Relaxed point defects in Zn2SnGeAs4 (I-4)

Each is one defect in a periodic cell, named by the atoms that it adds and removes. Nearby atoms may have rearranged, and its site needn't be the most stable one. Unless it was free, the lattice is the bulk crystal's, which may come from another functional.

One interstitial Sn atom (As24Ge6Sn7Zn12, charge +4), loosely relaxed in r2SCAN:
49
Lattice="2.8837 -8.651 -5.748 2.8837 8.651 -5.748 8.651 -2.8837 5.748" pbc="T T T"
Zn 5.923 -2.877 -8.626
Ge 8.613 -0.029 -8.589
As 10.01 -1.565 -7.288
As 7.277 1.537 -7.269
As 4.279 4.337 -7.268
As 7.249 -4.335 -7.21
As 4.378 -1.334 -7.242
Zn 8.443 -2.764 -5.871
Zn 3.035 2.869 -5.866
Sn 5.757 -5.849 -5.712
Zn 2.973 -2.905 -5.661
Zn 14.392 -2.888 -5.733
Sn 11.272 -0.071 -5.598
Sn 5.856 0.167 -5.577
As 10.101 -4.11 -4.371
As 7.264 -7.388 -4.261
As 13.094 -1.403 -4.317
As 7.233 4.253 -4.279
As 4.262 7.312 -4.286
As 4.332 -4.265 -4.239
As 7.281 -1.501 -4.209
As 4.185 1.576 -4.195
As 9.945 1.613 -4.21
Zn 8.486 -5.843 -2.87
Zn 2.887 -5.713 -2.87
Ge 5.805 -2.909 -2.861
Ge 11.619 -2.642 -2.872
Zn 2.952 -0.094 -2.878
Zn 8.626 0.047 -2.853
Ge 5.748 2.919 -2.888
Zn 8.646 5.704 -2.938
Sn 11.379 -5.752 -2.83
As 10.257 4.444 -1.59
As 7.166 -4.381 -1.473
As 4.466 -1.411 -1.509
As 10.133 -1.295 -1.475
As 1.439 1.241 -1.475
As 7.035 1.356 -1.534
As 10.196 -7.438 -1.337
Sn 8.653 2.921 -0.3
Zn 5.739 -5.721 -0.031
Sn 8.696 -2.895 -0.007
Sn 2.904 -2.838 -0.009
Zn 5.77 -0.038 0.003
As 10.2 -4.409 1.449
As 7.117 -1.443 1.443
As 10.051 1.354 1.506
Ge 8.7 -5.754 2.821
Ge 8.65 -0.286 2.906

One interstitial Sn atom (As24Ge6Sn7Zn12, charge +2), relaxed in r2SCAN:
49
Lattice="2.8837 -8.651 -5.748 2.8837 8.651 -5.748 8.651 -2.8837 5.748" pbc="T T T"
Zn 5.77 -2.86 -8.591
Ge 8.494 0.179 -8.466
As 4.108 4.13 -7.365
As 7.293 -4.239 -7.234
As 4.252 -1.483 -7.238
As 9.953 -1.423 -7.154
As 7.137 1.649 -7.143
Sn 5.571 5.648 -5.907
Sn 5.767 -5.732 -5.755
Zn 2.928 -8.599 -5.715
Zn 2.925 -2.867 -5.732
Zn 8.632 -2.907 -5.706
Sn 5.72 0.011 -5.699
As 7.274 -1.505 -4.264
As 13.033 -1.533 -4.276
As 10.004 1.529 -4.303
As 7.213 4.24 -4.272
As 7.272 -7.197 -4.198
As 4.276 -4.235 -4.247
As 10.049 -4.221 -4.242
As 4.227 1.527 -4.216
As 4.245 7.315 -4.226
Zn 2.853 -5.753 -2.954
Ge 5.793 -2.881 -2.894
Ge 11.553 -2.869 -2.862
Zn 2.867 0.013 -2.853
Zn 8.701 -0.03 -2.928
Ge 5.723 2.904 -2.863
Zn 8.714 -5.717 -2.832
Zn 8.801 5.539 -2.695
As 7.26 1.484 -1.606
As 10.206 -7.113 -1.476
As 7.127 -4.385 -1.507
As 4.418 -1.392 -1.518
As 10.177 -1.379 -1.503
As 1.382 1.389 -1.469
As 10.312 4.292 -1.382
Zn 5.998 0.157 -0.136
Sn 8.693 -8.606 0.016
Zn 5.774 -5.724 0.003
Sn 8.713 -2.952 -0.041
Zn 11.487 -0.036 0.045
Sn 8.675 2.885 0.069
As 10.186 -4.425 1.514
Sn 4.526 -1.421 1.483
As 7.309 -1.38 1.51
As 10.184 1.365 1.53
Ge 8.631 -5.799 2.819
Ge 8.707 0.05 2.947

One interstitial Sn atom (As24Ge6Sn7Zn12, charge +1, atomic moments summing to 0.6 μB), relaxed in r2SCAN:
49
Lattice="2.8837 -8.651 -5.748 2.8837 8.651 -5.748 8.651 -2.8837 5.748" pbc="T T T"
Zn 5.837 -2.841 -8.621
Ge 8.393 0.287 -8.359
As 4.056 4.06 -7.47
As 4.294 -1.478 -7.263
As 7.315 -4.254 -7.236
As 9.949 -1.407 -7.145
As 7.064 1.827 -7.039
Sn 5.528 5.541 -5.981
Zn 2.936 -2.851 -5.768
Sn 5.792 -5.739 -5.747
Zn 8.659 -2.921 -5.711
Sn 5.725 0.047 -5.703
As 4.288 -4.215 -4.276
As 13.063 -1.571 -4.311
As 7.291 -1.499 -4.294
As 9.999 1.529 -4.328
As 7.245 -7.207 -4.162
As 10.064 -4.242 -4.244
As 4.212 1.509 -4.199
As 7.201 4.285 -4.196
As 4.344 7.309 -4.238
Zn 2.862 -5.754 -3.023
Ge 5.805 -2.863 -2.91
Ge 11.574 -2.877 -2.878
Zn 2.873 -0.029 -2.852
Zn 8.7 -0.023 -2.928
Zn 8.715 -5.737 -2.834
Ge 5.74 2.869 -2.848
Zn 8.806 5.657 -2.643
As 7.227 1.417 -1.557
As 10.232 -7.13 -1.497
As 7.142 -4.369 -1.513
As 4.404 -1.429 -1.516
As 10.183 -1.394 -1.52
As 1.411 1.379 -1.466
As 10.3 4.292 -1.404
Sn 8.714 -8.614 0.007
Sn 8.707 -2.919 -0.029
Zn 0.092 -0.004 0.017
Zn 11.494 -0.047 0.033
Zn 5.955 0.098 -0.049
Zn 5.78 -5.626 0.068
Sn 8.683 2.864 0.051
As 10.179 -4.43 1.488
Sn 4.323 -1.434 1.523
As 7.291 -1.384 1.547
As 10.218 1.38 1.524
Ge 8.617 -5.794 2.795
Ge 8.749 0.029 2.923

As in place of one Zn atom (As25Ge6Sn6Zn11, charge +3), relaxed in r2SCAN:
48
Lattice="2.8837 -8.651 -5.748 2.8837 8.651 -5.748 8.651 -2.8837 5.748" pbc="T T T"
Zn 5.662 -2.928 -8.588
As 7.287 -4.251 -7.278
As 9.95 -1.503 -7.283
As 4.247 4.234 -7.251
As 4.239 -1.516 -7.218
As 7.27 1.522 -7.195
Zn 2.889 2.855 -5.754
Sn 5.804 -5.714 -5.69
Zn 8.612 -2.87 -5.749
Sn 5.747 -0.008 -5.712
As 7.293 -7.285 -4.265
As 10.001 -4.235 -4.268
As 4.271 -4.216 -4.248
As 7.274 -1.516 -4.249
As 13.023 -1.479 -4.237
As 4.247 1.535 -4.231
As 10.026 1.524 -4.231
As 7.275 4.232 -4.233
As 4.254 7.244 -4.239
Ge 5.754 -8.554 -2.861
Zn 8.642 -5.756 -2.879
Ge 11.516 -2.961 -2.856
Ge 5.799 -2.885 -2.867
Zn 2.927 -0.094 -2.912
Zn 8.658 -0.019 -2.885
Ge 5.766 2.875 -2.857
Zn 2.98 -5.729 -2.848
As 10.173 -7.135 -1.516
As 7.142 -4.394 -1.504
As 4.449 -1.374 -1.506
As 10.207 -1.376 -1.534
As 1.421 1.392 -1.533
As 7.155 1.381 -1.516
As 10.119 4.357 -1.526
Sn 8.596 -8.607 -0.078
Sn 2.946 -2.917 -0.064
Zn 11.53 -5.793 0.002
Zn 5.795 -5.746 0.01
Sn 8.675 -2.892 -0.038
Zn 5.785 0.012 -0.008
Sn 8.608 2.832 0.084
As 7.154 -1.383 1.446
As 10.167 -4.409 1.462
As 10.16 1.303 1.502
Ge 8.72 -5.785 2.844
Zn 5.725 -2.801 2.821
Ge 8.577 -0.007 2.851
As 8.643 -2.885 5.734

Zn in place of one As atom (As23Ge6Sn6Zn13, charge +1), loosely relaxed in r2SCAN:
48
Lattice="2.8837 -8.651 -5.748 2.8837 8.651 -5.748 8.651 -2.8837 5.748" pbc="T T T"
Zn 5.823 -2.861 -8.583
As 7.346 -4.318 -7.263
As 4.243 -1.51 -7.254
As 10.013 -1.483 -7.253
As 7.292 1.534 -7.251
As 4.262 4.325 -7.268
Sn 5.788 -5.76 -5.751
Zn 8.677 -2.899 -5.781
Sn 5.727 0.037 -5.793
Zn 2.901 -2.879 -5.728
Zn 14.377 -2.897 -5.735
As 4.143 1.535 -4.385
As 4.288 -4.236 -4.25
As 10.047 -4.239 -4.271
As 7.231 -1.512 -4.301
As 7.231 4.264 -4.275
As 7.304 -7.239 -4.22
As 13.04 -1.49 -4.248
As 10.007 1.566 -4.249
As 4.265 7.318 -4.239
Zn 8.807 -0.183 -3.063
Ge 5.689 2.805 -3.029
Ge 5.77 -8.624 -2.867
Zn 2.888 -5.74 -2.879
Ge 5.795 -2.882 -2.868
Ge 11.552 -2.886 -2.907
Zn 2.86 0.044 -2.908
Ge 11.51 2.922 -2.853
Zn 8.705 -5.719 -2.847
Zn 8.628 5.72 -2.837
As 4.452 -1.305 -1.551
Zn 7.104 1.425 -1.629
As 10.19 -7.138 -1.477
As 7.148 -4.373 -1.487
As 10.187 -1.378 -1.496
As 1.365 1.356 -1.453
As 10.104 4.329 -1.432
Zn 11.499 0.107 -0.057
Sn 8.645 -8.638 0
Zn 5.748 -5.719 -0.002
Sn 8.686 -2.892 0.005
Sn 2.89 -2.814 -0.005
Sn 8.615 2.715 0.07
Zn 5.666 -0.207 0.227
As 10.159 -4.415 1.509
As 7.226 -1.413 1.571
As 10.222 1.369 1.59
Ge 8.703 0.009 2.931

Zn in place of one As atom (As23Ge6Sn6Zn13, charge -1), relaxed in r2SCAN:
48
Lattice="2.8837 -8.651 -5.748 2.8837 8.651 -5.748 8.651 -2.8837 5.748" pbc="T T T"
Zn 5.799 -2.866 -8.6
As 7.357 -4.262 -7.293
As 4.248 -1.502 -7.232
As 10.022 -1.481 -7.228
As 7.306 1.523 -7.246
As 4.215 4.258 -7.248
Sn 5.85 -5.756 -5.789
Zn 8.666 -2.9 -5.754
Sn 5.726 0.053 -5.759
Zn 2.919 -8.595 -5.727
Zn 2.888 -2.9 -5.741
Sn 11.489 0.04 -5.7
Zn 8.625 2.934 -5.721
As 7.378 -7.324 -4.347
As 4.285 -4.285 -4.28
As 10.071 -4.224 -4.267
As 7.209 -1.54 -4.296
As 4.223 1.612 -4.325
As 7.244 4.349 -4.303
As 13.019 -1.491 -4.237
As 9.935 1.544 -4.16
As 4.269 7.331 -4.236
Ge 5.86 2.851 -2.953
Ge 5.822 -8.616 -2.895
Zn 2.884 -5.76 -2.866
Zn 8.68 -5.751 -2.926
Ge 5.738 -2.901 -2.875
Ge 11.535 -2.89 -2.869
Zn 8.655 -0.201 -2.895
Zn 2.909 0.059 -2.929
Ge 11.516 2.912 -2.831
Zn 8.671 5.711 -2.797
As 10.153 -7.144 -1.484
As 7.131 -4.407 -1.522
As 4.39 -1.36 -1.536
As 10.17 -1.404 -1.454
Zn 7.012 1.318 -1.52
As 1.394 1.402 -1.494
As 10.211 4.396 -1.406
Sn 8.579 2.805 -0.074
Sn 8.645 -2.921 0.017
Sn 2.845 -2.83 -0.046
Zn 5.895 -0.175 -0.025
Zn 11.454 0.074 0.011
As 10.165 -4.425 1.507
As 10.144 1.431 1.548
As 7.174 -1.441 1.577
Ge 8.673 0.013 2.888

Zn in place of one Sn atom (As24Ge6Sn5Zn13, charge -2), relaxed in r2SCAN:
48
Lattice="2.8837 -8.651 -5.748 2.8837 8.651 -5.748 8.651 -2.8837 5.748" pbc="T T T"
Zn 5.767 -0.003 -11.477
Zn 5.705 -2.847 -8.561
Ge 8.614 0.044 -8.581
Zn 5.832 2.849 -8.567
As 7.297 -4.256 -7.252
As 10 -1.502 -7.244
As 7.206 1.398 -7.154
As 4.248 4.257 -7.237
As 4.328 -1.408 -7.144
Sn 5.768 -5.752 -5.75
Zn 2.935 -2.858 -5.787
Zn 8.606 2.844 -5.798
Zn 8.615 -2.854 -5.694
Zn 5.768 -0.005 -5.744
Sn 11.534 -0.014 -5.736
Zn 2.917 2.841 -5.698
As 7.173 -1.451 -4.356
As 4.362 1.438 -4.361
As 7.265 -7.298 -4.261
As 10.04 -4.239 -4.254
As 10.012 1.513 -4.259
As 7.269 4.227 -4.255
As 4.259 -4.249 -4.242
As 13.042 -1.523 -4.227
As 4.265 7.28 -4.234
Zn 8.648 -5.765 -2.885
Ge 5.815 -2.854 -2.923
Zn 8.617 -0.085 -2.931
Zn 2.925 0.063 -2.937
Ge 5.706 2.851 -2.919
Zn 8.637 5.762 -2.872
Ge 11.575 -2.935 -2.824
As 10.173 -7.15 -1.491
As 7.116 -4.391 -1.503
As 4.406 -1.386 -1.527
As 10.189 -1.379 -1.508
As 1.364 1.375 -1.503
As 7.129 1.376 -1.539
As 10.173 4.374 -1.494
Sn 2.892 -2.876 0.003
Sn 8.664 -2.894 -0.018
Zn 5.766 0.004 -0.024
Sn 8.631 2.865 -0.001
As 10.169 -4.409 1.49
As 7.146 -1.373 1.481
As 10.162 1.362 1.497
Ge 8.656 -5.78 2.868
Ge 8.646 0 2.873

Ge in place of one Zn atom (As24Ge7Sn6Zn11, charge +2), relaxed in r2SCAN:
48
Lattice="2.8837 -8.651 -5.748 2.8837 8.651 -5.748 8.651 -2.8837 5.748" pbc="T T T"
Zn 5.697 -2.915 -8.611
As 7.279 -4.261 -7.27
As 9.965 -1.5 -7.271
As 4.245 -1.515 -7.233
As 7.274 1.518 -7.216
As 4.248 4.242 -7.249
Zn 8.622 -2.882 -5.753
Zn 2.89 2.858 -5.751
Sn 5.79 -5.734 -5.703
Zn 2.883 -2.898 -5.747
Sn 5.755 -0.006 -5.727
As 7.288 -7.289 -4.261
As 10.014 -4.24 -4.267
As 7.275 -1.523 -4.255
As 13.033 -1.496 -4.255
As 4.253 7.26 -4.255
As 4.268 -4.224 -4.249
As 4.254 1.524 -4.238
As 10.032 1.528 -4.24
As 7.273 4.244 -4.235
Ge 5.753 -8.584 -2.87
Zn 8.643 -5.756 -2.88
Zn 2.944 -5.742 -2.861
Ge 5.789 -2.882 -2.868
Ge 11.527 -2.937 -2.867
Zn 2.91 -0.063 -2.898
Zn 8.66 -0.015 -2.888
Ge 5.765 2.879 -2.865
As 10.173 -7.136 -1.512
As 7.135 -4.392 -1.501
As 4.435 -1.374 -1.503
As 10.2 -1.38 -1.528
As 1.395 1.379 -1.509
As 7.149 1.379 -1.516
As 10.14 4.369 -1.508
Sn 8.612 -8.62 -0.058
Zn 5.78 -5.751 0.009
Sn 2.927 -2.906 -0.048
Sn 8.669 -2.887 -0.028
Zn 5.784 0.01 -0.008
Sn 8.623 2.843 0.056
As 10.163 -4.406 1.472
As 7.15 -1.377 1.462
As 10.156 1.313 1.499
Zn 5.74 -2.825 2.846
Ge 8.702 -5.777 2.859
Ge 8.597 -0.01 2.864
Ge 8.644 -2.886 5.737

Sn in place of one Zn atom (As24Ge6Sn7Zn11, charge +2), loosely relaxed in r2SCAN:
48
Lattice="2.8837 -8.651 -5.748 2.8837 8.651 -5.748 8.651 -2.8837 5.748" pbc="T T T"
Zn 5.692 -2.939 -8.577
As 7.302 -4.256 -7.255
As 9.994 -1.5 -7.251
As 4.243 -1.505 -7.23
As 7.291 1.512 -7.224
As 4.239 4.247 -7.241
Sn 5.816 -5.719 -5.699
Zn 2.888 -2.889 -5.742
Zn 8.638 -2.87 -5.744
Sn 5.771 -0.004 -5.737
As 7.295 -7.293 -4.256
As 10.014 -4.241 -4.266
As 7.273 -1.525 -4.253
As 4.267 1.523 -4.26
As 10.019 1.519 -4.254
As 4.269 -4.226 -4.249
As 12.963 -1.431 -4.168
As 7.272 4.232 -4.249
As 4.328 7.186 -4.168
Zn 8.647 -5.756 -2.877
Ge 5.785 -2.883 -2.867
Zn 2.931 -0.062 -2.93
Zn 8.655 -0.018 -2.887
Ge 5.763 2.877 -2.871
Ge 5.788 -8.598 -2.848
Zn 2.949 -5.727 -2.837
Ge 11.496 -2.931 -2.838
As 1.471 1.459 -1.589
As 10.067 4.302 -1.597
As 10.179 -7.127 -1.506
As 7.131 -4.395 -1.502
As 4.425 -1.378 -1.506
As 10.171 -1.382 -1.505
As 7.126 1.361 -1.524
Sn 8.615 -8.607 -0.051
Zn 5.78 -5.754 0.005
Sn 2.933 -2.923 -0.047
Sn 8.65 -2.891 -0.016
Zn 5.772 0.002 -0.011
Zn 11.534 -0.027 -0.004
Sn 8.597 2.833 0.034
As 10.154 -4.409 1.474
As 7.148 -1.366 1.467
As 10.154 1.337 1.478
Ge 8.692 -5.804 2.835
Zn 5.716 -2.819 2.816
Ge 8.604 0.023 2.844
Sn 8.649 -2.886 5.738

Sn in place of one Zn atom (As24Ge6Sn7Zn11, charge +1, atomic moments summing to 0.6 μB), relaxed in r2SCAN:
48
Lattice="2.8837 -8.651 -5.748 2.8837 8.651 -5.748 8.651 -2.8837 5.748" pbc="T T T"
Zn 5.705 -2.944 -8.581
As 4.229 4.26 -7.251
As 7.308 -4.249 -7.247
As 4.25 -1.503 -7.226
As 10.058 -1.509 -7.196
As 7.301 1.507 -7.205
Sn 5.777 5.729 -5.766
Sn 5.822 -5.738 -5.706
Zn 2.891 -2.887 -5.738
Zn 8.653 -2.868 -5.736
Sn 5.772 0.004 -5.733
As 10.023 -4.244 -4.261
As 4.252 1.523 -4.264
As 10.025 1.501 -4.275
As 7.258 4.226 -4.264
As 7.293 -7.304 -4.237
As 4.267 -4.239 -4.25
As 7.268 -1.524 -4.249
As 13.009 -1.445 -4.146
As 4.363 7.178 -4.102
Zn 8.645 -5.756 -2.884
Ge 5.768 -2.88 -2.865
Zn 2.913 -0.043 -2.912
Zn 8.654 -0.01 -2.887
Ge 5.754 2.882 -2.877
Ge 5.826 -8.628 -2.792
Zn 2.964 -5.731 -2.817
Ge 11.514 -2.92 -2.844
As 10 4.298 -1.689
As 1.445 1.483 -1.595
As 10.178 -7.112 -1.506
As 7.123 -4.392 -1.508
As 4.394 -1.388 -1.5
As 10.168 -1.387 -1.507
As 7.105 1.357 -1.528
Sn 8.678 -8.625 -0.02
Zn 5.785 -5.756 0.01
Sn 8.643 -2.891 -0.013
Zn 5.751 0.002 -0.018
Zn 11.53 -0.017 -0.013
Sn 8.601 2.854 -0.008
Sn 11.539 5.692 -0.035
As 10.157 1.375 1.445
As 10.151 -4.41 1.481
As 7.143 -1.349 1.454
Ge 8.668 -5.805 2.823
Zn 5.683 -2.798 2.772
Ge 8.62 0.058 2.819

As in place of one Ge atom (As65Ge15Sn16Zn32, charge +1), relaxed in r2SCAN:
128
Lattice="0 -11.5347 -11.4959 -11.5347 0 -11.4959 11.5347 0 -11.4959" pbc="T T T"
As 1.522 -10.034 -30.251
As -1.52 -10.019 -27.258
As 1.521 -7.284 -27.262
As 4.27 -10.014 -27.241
As 0 -8.65 -25.861
As -4.412 -10.154 -24.491
As 1.377 -10.167 -24.47
As 7.133 -10.153 -24.486
As -1.376 -7.134 -24.467
As 4.412 -7.148 -24.491
As 1.365 -4.378 -24.489
Zn 5.776 -11.532 -22.995
Sn -2.905 -8.673 -22.97
Sn 2.903 -8.626 -22.971
Zn 0.034 -5.754 -22.979
As -7.145 -10.176 -21.497
As -1.378 -10.175 -21.48
As 4.4 -10.18 -21.491
As 10.159 -10.178 -21.5
As -4.403 -7.118 -21.491
As 1.374 -7.129 -21.477
As 7.141 -7.125 -21.498
As -1.385 -4.412 -21.5
As 4.393 -4.41 -21.495
As 1.373 -1.359 -21.497
Ge 2.883 -11.529 -20.116
Ge 8.655 -11.533 -20.122
Zn -5.775 -8.656 -20.108
Zn -0.004 -8.653 -20.097
Zn 5.776 -8.646 -20.108
Ge -2.886 -5.77 -20.115
Ge 2.888 -5.763 -20.112
Zn 0.004 -2.89 -20.119
Zn 5.768 -2.886 -20.116
As 10.015 -7.269 -18.756
As -4.246 -10.032 -18.738
As 1.521 -10.033 -18.734
As 7.296 -10.041 -18.729
As -7.294 -7.259 -18.731
As -1.523 -7.266 -18.734
As 4.247 -7.27 -18.738
As -4.248 -4.264 -18.742
As 1.52 -4.267 -18.737
As 7.289 -4.264 -18.741
As -1.523 -1.504 -18.741
As 4.248 -1.505 -18.741
Zn -8.637 -8.685 -17.262
Zn 8.642 -8.618 -17.258
Zn 2.891 -2.89 -17.253
Sn 0.027 -0.018 -17.259
Sn -0.004 -11.532 -17.238
Sn 5.76 -11.533 -17.237
Zn -2.883 -8.651 -17.246
Zn 2.88 -8.646 -17.247
Sn -5.762 -5.764 -17.237
Sn 0.002 -5.767 -17.237
Sn 5.764 -5.761 -17.247
Zn -2.882 -2.888 -17.249
As -7.28 -4.238 -15.756
As -4.261 -1.528 -15.756
As -1.51 -10.007 -15.744
As 4.252 -10.006 -15.745
As -4.256 -7.292 -15.746
As 1.507 -7.292 -15.744
As 7.265 -7.289 -15.745
As -1.51 -4.242 -15.747
As 4.256 -4.246 -15.744
As 10.022 -4.232 -15.745
As 1.512 -1.537 -15.746
As 7.279 -1.522 -15.746
Zn -2.882 -11.532 -14.366
Ge -5.759 -8.653 -14.371
Ge -0.001 -8.651 -14.371
Ge 5.757 -8.649 -14.369
Zn -2.882 -5.767 -14.365
Zn 2.881 -5.77 -14.365
Zn 8.633 -5.753 -14.39
Ge -5.77 -2.884 -14.368
Ge -0.003 -2.891 -14.371
Ge 5.768 -2.884 -14.38
Zn 2.905 -0.018 -14.392
Zn -8.637 -5.749 -14.348
Zn -2.901 -0.021 -14.346
As 1.362 -10.152 -12.994
As -1.362 -7.149 -12.994
As 4.401 -7.148 -12.988
As -4.403 -4.385 -12.994
As 1.362 -4.386 -12.992
As 7.128 -4.382 -12.984
As -7.133 -1.381 -12.994
As -1.366 -1.39 -12.992
As 4.41 -1.384 -12.984
As 10.173 -1.379 -12.993
Zn 0.003 -11.533 -11.504
Sn 2.881 -8.653 -11.495
Sn -2.882 -8.646 -11.496
Zn -5.764 -5.761 -11.5
Zn -0.004 -5.766 -11.504
Zn 5.759 -5.763 -11.5
Sn -8.646 -2.881 -11.49
Sn -2.891 -2.885 -11.489
Sn 2.883 -2.888 -11.496
Sn 8.651 -2.875 -11.496
Zn -5.774 -0.004 -11.499
Zn -0.033 -0.01 -11.488
As 1.373 -7.123 -10.004
As -1.376 -4.408 -10.001
As 4.39 -4.406 -9.994
As -4.397 -1.357 -9.999
As 1.382 -1.352 -10.005
As 7.143 -1.357 -9.994
Zn 0 -8.652 -8.634
Ge -2.89 -5.762 -8.63
Ge 2.879 -5.768 -8.627
Zn -0.005 -2.877 -8.625
Zn 5.767 -2.882 -8.618
Ge -8.646 -0.008 -8.63
Ge -2.89 -0.007 -8.617
As 1.523 -4.262 -7.247
As -1.519 -1.5 -7.242
As 4.247 -1.5 -7.247
Sn -0.026 -5.748 -5.764
Zn -2.888 -2.878 -5.757
Zn 2.88 -2.874 -5.756
Sn -5.762 -0.006 -5.753
As 1.507 -1.522 -4.252
Ge 0.001 -2.877 -2.875
Zn 2.88 0.001 -2.87
